Relaxed structures from a DFT study of the Σ25 (430)[001] symmetric tilt grain boundary in fcc Al

They can include metastable forms and reference structures, such as a clean host or a free molecule. Learned potentials proposed many of the starting structures, and made any amorphous part.

One form of the boundary (Al70), relaxed in r2SCAN:
70
Lattice="3.9947 0 0 1.9973 9.9866 0 0 0 28.5851" pbc="T T T"
Al 3.995 6.995 0.229
Al 3.995 9.779 0.583
Al 1.997 2.596 0.903
Al 1.997 5.422 1.401
Al 1.997 8.182 1.846
Al 3.995 0.97 2.134
Al 3.995 3.831 2.448
Al 3.995 6.609 3.093
Al 3.995 9.339 3.442
Al 1.997 2.194 3.623
Al 1.997 5.069 4.235
Al 1.997 7.729 4.844
Al 3.995 0.582 4.916
Al 3.995 3.436 5.05
Al 1.997 1.949 6.315
Al 3.995 6.06 6.315
Al 3.995 9.061 6.315
Al 3.995 3.436 7.58
Al 3.995 0.582 7.713
Al 1.997 7.729 7.785
Al 1.997 5.069 8.395
Al 1.997 2.194 9.007
Al 3.995 9.339 9.188
Al 3.995 6.609 9.537
Al 3.995 3.831 10.182
Al 3.995 0.97 10.496
Al 1.997 8.182 10.784
Al 1.997 5.422 11.229
Al 1.997 2.596 11.727
Al 3.995 9.779 12.047
Al 3.995 6.995 12.4
Al 3.995 4.201 12.9
Al 3.995 1.397 13.299
Al 1.997 8.59 13.623
Al 1.997 5.786 14.023
Al 1.997 2.992 14.522
Al 1.997 0.207 14.876
Al 3.995 7.391 15.196
Al 3.995 4.565 15.693
Al 3.995 1.805 16.138
Al 1.997 9.016 16.426
Al 1.997 6.155 16.74
Al 1.997 3.378 17.385
Al 1.997 0.647 17.735
Al 3.995 7.793 17.915
Al 3.995 4.917 18.527
Al 3.995 2.257 19.137
Al 1.997 9.405 19.209
Al 1.997 6.55 19.342
Al 1.997 0.925 20.607
Al 1.997 3.927 20.607
Al 3.995 8.037 20.607
Al 1.997 6.55 21.873
Al 1.997 9.405 22.006
Al 3.995 2.257 22.078
Al 3.995 4.917 22.687
Al 3.995 7.793 23.3
Al 1.997 0.647 23.48
Al 1.997 3.378 23.83
Al 1.997 6.155 24.474
Al 1.997 9.016 24.789
Al 3.995 1.805 25.077
Al 3.995 4.565 25.522
Al 3.995 7.391 26.019
Al 1.997 0.207 26.339
Al 1.997 2.992 26.693
Al 1.997 5.786 27.192
Al 1.997 8.59 27.592
Al 3.995 1.397 27.916
Al 3.995 4.201 28.315

One form of the boundary (Al138), relaxed in r2SCAN:
138
Lattice="7.9893 0 0 1.9973 9.9866 0 0 0 28.3255" pbc="T T T"
Al 3.008 9.386 0.165
Al 6.98 9.38 0.201
Al 1.005 2.186 0.686
Al 4.986 2.193 0.679
Al 0.999 4.993 1.024
Al 4.993 4.993 1.024
Al 5.001 7.794 1.369
Al 8.982 7.8 1.361
Al 3.007 0.607 1.847
Al 6.979 0.6 1.883
Al 2.994 3.388 2.282
Al 6.994 3.385 2.275
Al 2.995 6.186 2.59
Al 6.993 6.182 2.582
Al 3 9.009 2.916
Al 6.989 9.012 3.037
Al 1.002 1.78 3.519
Al 4.991 1.81 3.512
Al 0.995 4.563 3.849
Al 5 4.566 3.851
Al 5.018 7.401 4.124
Al 8.966 7.402 4.121
Al 3.013 0.232 4.713
Al 6.976 0.235 4.724
Al 2.969 2.947 5.171
Al 7.021 2.958 5.163
Al 2.996 5.754 5.352
Al 6.996 5.796 5.37
Al 2.997 8.593 5.543
Al 6.996 8.673 5.883
Al 4.996 1.425 6.429
Al 1.002 1.209 6.607
Al 0.998 4.161 6.698
Al 5 4.203 6.688
Al 4.982 7.095 6.803
Al 9.005 7.082 6.801
Al 3.009 2.633 8.105
Al 6.985 2.639 8.105
Al 2.998 5.565 8.105
Al 6.994 5.595 8.105
Al 2.996 8.622 8.105
Al 5.484 9.723 8.105
Al 8.503 9.723 8.105
Al 4.982 7.095 9.408
Al 9.005 7.082 9.409
Al 0.998 4.161 9.513
Al 5 4.203 9.523
Al 1.002 1.209 9.603
Al 4.996 1.425 9.781
Al 6.996 8.673 10.328
Al 2.997 8.593 10.667
Al 6.996 5.796 10.841
Al 2.996 5.754 10.858
Al 2.969 2.947 11.04
Al 7.021 2.958 11.047
Al 3.013 0.232 11.498
Al 6.976 0.235 11.487
Al 5.018 7.401 12.086
Al 8.966 7.402 12.09
Al 0.995 4.563 12.362
Al 5 4.566 12.36
Al 1.002 1.78 12.692
Al 4.991 1.81 12.699
Al 6.989 9.012 13.174
Al 3 9.009 13.295
Al 2.995 6.186 13.621
Al 6.993 6.182 13.629
Al 2.994 3.388 13.928
Al 6.994 3.385 13.936
Al 6.979 0.6 14.328
Al 3.007 0.607 14.364
Al 5.001 7.794 14.841
Al 8.982 7.8 14.849
Al 0.999 4.993 15.187
Al 4.993 4.993 15.187
Al 1.005 2.186 15.524
Al 4.986 2.193 15.532
Al 3.008 9.386 16.046
Al 6.98 9.38 16.009
Al 2.993 6.602 16.437
Al 6.993 6.599 16.445
Al 2.993 3.805 16.745
Al 6.991 3.801 16.753
Al 6.987 0.978 17.079
Al 2.997 0.975 17.2
Al 4.995 8.177 17.674
Al 8.984 8.207 17.682
Al 4.987 5.42 18.014
Al 8.991 5.423 18.012
Al 1.02 2.584 18.283
Al 4.969 2.586 18.287
Al 3.011 9.751 18.886
Al 6.973 9.755 18.876
Al 2.966 7.029 19.326
Al 7.018 7.039 19.333
Al 2.991 4.191 19.533
Al 6.991 4.233 19.515
Al 6.99 1.393 19.706
Al 2.991 1.314 20.046
Al 4.991 8.562 20.592
Al 8.984 8.777 20.77
Al 4.987 5.784 20.851
Al 8.989 5.826 20.861
Al 0.982 2.905 20.964
Al 5.005 2.892 20.965
Al 1.483 0.264 22.268
Al 4.502 0.263 22.268
Al 6.991 1.364 22.268
Al 2.993 4.391 22.268
Al 6.988 4.421 22.268
Al 3.002 7.348 22.268
Al 6.978 7.354 22.268
Al 0.982 2.905 23.572
Al 5.005 2.892 23.571
Al 4.987 5.784 23.686
Al 8.989 5.826 23.675
Al 8.984 8.777 23.766
Al 4.991 8.562 23.944
Al 2.991 1.314 24.49
Al 6.99 1.393 24.83
Al 2.991 4.191 25.004
Al 6.991 4.233 25.021
Al 2.966 7.029 25.21
Al 7.018 7.039 25.203
Al 3.011 9.751 25.65
Al 6.973 9.755 25.66
Al 4.969 2.586 26.249
Al 1.02 2.584 26.253
Al 4.987 5.42 26.522
Al 8.991 5.423 26.524
Al 4.995 8.177 26.862
Al 8.984 8.207 26.855
Al 2.997 0.975 27.336
Al 6.987 0.978 27.458
Al 2.993 3.805 27.792
Al 6.991 3.801 27.784
Al 2.993 6.602 28.099
Al 6.993 6.599 28.091

One form of the boundary (Al136), relaxed in r2SCAN:
136
Lattice="7.9893 0 0 1.9973 9.9866 0 0 0 27.8525" pbc="T T T"
Al 3 1.971 0.24
Al 6.988 1.97 0.238
Al 2.997 4.779 0.564
Al 6.99 4.775 0.565
Al 3.004 7.623 0.896
Al 6.982 7.618 0.901
Al 1.005 0.399 1.46
Al 4.989 0.4 1.462
Al 1.007 3.154 1.824
Al 4.987 3.156 1.83
Al 4.994 5.989 2.085
Al 8.989 5.992 2.084
Al 4.993 8.839 2.603
Al 8.99 8.816 2.613
Al 6.995 1.569 3.106
Al 2.994 1.527 3.166
Al 2.996 4.347 3.341
Al 6.992 4.356 3.34
Al 3.006 7.234 3.576
Al 6.982 7.239 3.579
Al 2.805 9.901 4.534
Al 7.18 9.905 4.52
Al 0.982 2.776 4.693
Al 5.009 2.764 4.693
Al 4.995 5.631 4.788
Al 8.987 5.649 4.78
Al 4.997 8.591 5.443
Al 2.994 1.298 6.069
Al 2.997 4.133 6.137
Al 6.991 4.133 6.144
Al 2.998 6.958 6.139
Al 6.993 6.958 6.142
Al 6.988 1.298 6.212
Al 8.992 8.591 6.838
Al 4.992 5.649 7.501
Al 8.99 5.631 7.493
Al 1.015 2.764 7.588
Al 4.977 2.776 7.588
Al 6.8 9.901 7.746
Al 3.186 9.905 7.761
Al 2.988 7.239 8.702
Al 7.001 7.234 8.705
Al 6.99 4.347 8.94
Al 2.997 4.356 8.941
Al 6.989 1.527 9.114
Al 3 1.569 9.174
Al 4.996 8.816 9.668
Al 8.988 8.839 9.677
Al 4.994 5.992 10.197
Al 8.988 5.989 10.195
Al 0.992 3.156 10.451
Al 5.001 3.154 10.457
Al 0.994 0.4 10.819
Al 4.999 0.399 10.821
Al 2.988 7.618 11.379
Al 6.999 7.623 11.385
Al 2.996 4.775 11.715
Al 6.991 4.779 11.717
Al 2.993 1.97 12.043
Al 6.995 1.971 12.041
Al 4.988 9.202 12.505
Al 8.994 9.205 12.529
Al 4.992 6.406 12.949
Al 8.989 6.405 12.947
Al 1 3.581 13.259
Al 4.992 3.582 13.26
Al 1.004 0.784 13.702
Al 4.988 0.781 13.679
Al 2.999 8.017 14.164
Al 6.987 8.016 14.166
Al 2.996 5.211 14.492
Al 6.99 5.208 14.49
Al 3.004 2.368 14.828
Al 6.982 2.364 14.822
Al 4.998 9.586 15.388
Al 8.982 9.588 15.386
Al 5 6.831 15.756
Al 8.98 6.833 15.75
Al 0.998 3.994 16.01
Al 4.993 3.997 16.012
Al 4.993 1.148 16.53
Al 0.996 1.171 16.539
Al 2.992 8.418 17.033
Al 6.993 8.46 17.093
Al 2.995 5.631 17.267
Al 6.991 5.64 17.267
Al 3.004 2.748 17.505
Al 6.98 2.753 17.502
Al 2.806 0.081 18.447
Al 7.182 0.085 18.461
Al 4.977 7.223 18.619
Al 9.005 7.211 18.619
Al 1 4.337 18.707
Al 4.991 4.356 18.714
Al 4.989 1.395 19.369
Al 6.993 8.688 19.995
Al 2.994 3.029 20.068
Al 6.989 3.029 20.065
Al 2.995 5.853 20.07
Al 6.99 5.853 20.063
Al 2.998 8.688 20.138
Al 0.995 1.395 20.764
Al 4.995 4.337 21.427
Al 0.997 4.356 21.42
Al 5.01 7.211 21.514
Al 8.972 7.223 21.514
Al 3.187 0.085 21.673
Al 6.801 0.081 21.687
Al 6.999 2.748 22.628
Al 2.986 2.753 22.631
Al 2.996 5.64 22.866
Al 6.99 5.631 22.867
Al 2.998 8.46 23.041
Al 6.986 8.418 23.101
Al 0.999 1.148 23.604
Al 4.991 1.171 23.594
Al 0.998 3.997 24.122
Al 4.992 3.994 24.124
Al 4.985 6.833 24.383
Al 8.995 6.831 24.377
Al 4.987 9.588 24.747
Al 8.993 9.586 24.746
Al 2.988 2.364 25.312
Al 6.999 2.368 25.306
Al 2.995 5.208 25.643
Al 6.991 5.211 25.642
Al 2.992 8.016 25.968
Al 6.993 8.017 25.969
Al 4.999 0.784 26.431
Al 0.993 0.781 26.455
Al 0.997 3.582 26.873
Al 4.995 3.581 26.875
Al 4.995 6.405 27.186
Al 8.986 6.406 27.185
Al 4.999 9.205 27.605
Al 8.983 9.202 27.628

The cleaved cell (Al70), relaxed in r2SCAN with forces of up to 0.12 eV/Å left:
70
Lattice="3.9947 0 0 1.9973 9.9866 0 0 0 41.5851" pbc="T T F"
Al 1.999 1.736 6.777
Al 3.997 9.004 7.202
Al 3.997 6.241 7.55
Al 3.997 3.427 7.73
Al 3.997 0.594 8.326
Al 1.999 7.797 8.693
Al 1.999 4.996 9.015
Al 1.999 2.222 9.476
Al 3.997 9.381 9.955
Al 3.997 6.577 10.319
Al 3.997 3.782 10.669
Al 3.997 0.993 11.112
Al 1.999 8.173 11.538
Al 1.999 5.374 11.911
Al 1.999 2.588 12.336
Al 3.997 9.785 12.775
Al 3.997 6.977 13.157
Al 3.997 4.169 13.548
Al 3.997 1.402 13.981
Al 1.999 8.596 14.375
Al 1.999 5.773 14.751
Al 1.999 2.989 15.209
Al 1.999 0.216 15.615
Al 3.997 7.393 15.956
Al 3.997 4.557 16.421
Al 3.997 1.818 16.876
Al 1.999 9.023 17.189
Al 1.999 6.148 17.509
Al 1.999 3.384 18.138
Al 1.999 0.655 18.504
Al 3.997 7.794 18.7
Al 3.997 4.913 19.317
Al 3.997 2.268 19.926
Al 1.999 9.41 19.996
Al 1.999 6.545 20.146
Al 1.999 0.938 21.412
Al 1.999 3.947 21.408
Al 3.997 8.038 21.412
Al 1.999 6.551 22.691
Al 1.999 9.414 22.821
Al 3.997 2.276 22.896
Al 3.997 4.92 23.516
Al 3.997 7.801 24.124
Al 1.999 0.667 24.302
Al 1.999 3.39 24.679
Al 1.999 6.156 25.317
Al 1.999 9.041 25.619
Al 3.997 1.826 25.934
Al 3.997 4.57 26.406
Al 3.997 7.401 26.87
Al 1.999 0.228 27.199
Al 1.999 2.999 27.6
Al 1.999 5.774 28.082
Al 1.999 8.599 28.448
Al 3.997 1.408 28.81
Al 3.997 4.195 29.264
Al 3.997 6.991 29.695
Al 3.997 9.79 30.058
Al 1.999 2.597 30.481
Al 1.999 5.395 30.934
Al 1.999 8.195 31.285
Al 3.997 1.008 31.641
Al 3.997 3.833 32.114
Al 3.997 6.608 32.584
Al 3.997 9.413 32.907
Al 1.999 2.208 33.27
Al 1.999 5.043 33.871
Al 1.999 7.853 34.052
Al 3.997 0.636 34.396
Al 3.997 3.358 34.808

The cleaved cell (Al70), relaxed in r2SCAN with forces of up to 0.14 eV/Å left:
70
Lattice="3.9947 0 0 1.9973 9.9866 0 0 0 41.5851" pbc="T T F"
Al 1.999 1.759 6.618
Al 3.997 9.053 6.98
Al 3.997 3.362 7.621
Al 3.997 0.597 8.152
Al 1.999 7.753 8.355
Al 1.999 5.02 8.754
Al 1.999 2.225 9.334
Al 3.997 9.365 9.705
Al 3.997 6.579 10.005
Al 3.997 3.816 10.443
Al 3.997 0.989 10.901
Al 1.999 8.162 11.265
Al 1.999 5.384 11.66
Al 1.999 2.594 12.116
Al 3.997 9.774 12.525
Al 3.997 6.969 12.884
Al 3.997 4.181 13.312
Al 3.997 1.397 13.76
Al 1.999 8.581 14.116
Al 1.999 5.765 14.495
Al 1.999 2.983 14.975
Al 1.999 0.206 15.367
Al 3.997 7.38 15.704
Al 3.997 4.552 16.177
Al 3.997 1.81 16.643
Al 1.999 9.016 16.953
Al 1.999 6.142 17.267
Al 1.999 3.375 17.895
Al 1.999 0.653 18.276
Al 3.997 7.792 18.458
Al 3.997 4.91 19.055
Al 3.997 2.271 19.696
Al 1.999 9.409 19.762
Al 1.999 6.538 19.899
Al 1.999 0.933 21.169
Al 1.999 3.94 21.175
Al 3.997 8.045 21.171
Al 1.999 6.557 22.445
Al 3.997 2.271 22.647
Al 1.999 9.414 22.584
Al 3.997 4.92 23.261
Al 3.997 7.813 23.887
Al 1.999 0.661 24.071
Al 1.999 3.386 24.425
Al 1.999 6.165 25.074
Al 1.999 9.036 25.397
Al 3.997 1.828 25.69
Al 3.997 4.573 26.139
Al 3.997 7.404 26.64
Al 1.999 0.228 26.975
Al 1.999 3.001 27.344
Al 1.999 5.79 27.832
Al 1.999 8.608 28.234
Al 3.997 1.408 28.592
Al 3.997 4.192 28.99
Al 3.997 7.009 29.446
Al 3.997 9.8 29.85
Al 1.999 2.592 30.228
Al 1.999 5.401 30.66
Al 1.999 8.212 31.106
Al 3.997 1.006 31.453
Al 3.997 3.8 31.809
Al 3.997 6.645 32.286
Al 3.997 9.415 32.762
Al 1.999 2.226 33.079
Al 1.999 5.008 33.446
Al 1.999 7.848 34.052
Al 3.997 0.674 34.225
Al 3.997 3.439 34.564
Al 3.997 6.158 34.967
